Relaxed structures from a DFT study of gaseous RhCl(PF3); name: chloro(trifluorophosphine)rhodium

They can include metastable forms and fragments. An ion may have rearranged or come apart. Learned potentials proposed many of the starting structures.

The cation of RhCl(PF3) (1 Cl, 3 F, 1 P and 1 Rh atoms, charge +1, doublet), relaxed in ωB97X-D3(BJ):
6
pbc="F F F"
Rh -0.456 -1.115 -1.388
Cl -0.78 -2.185 0.499
F 0.595 1.718 -0.8
P 0.166 0.459 -0.047
F 1.368 0.151 0.826
F -0.893 0.973 0.91

The anion of RhCl(PF3) (1 Cl, 3 F, 1 P and 1 Rh atoms, charge -1, doublet), relaxed in ωB97X-D3(BJ):
6
pbc="F F F"
Rh -0.449 -1.337 0.075
Cl -1.235 -3.559 0.215
F 0.646 1.301 -1.422
P 0.214 0.611 -0.038
F 1.514 1.129 0.749
F -0.689 1.856 0.421
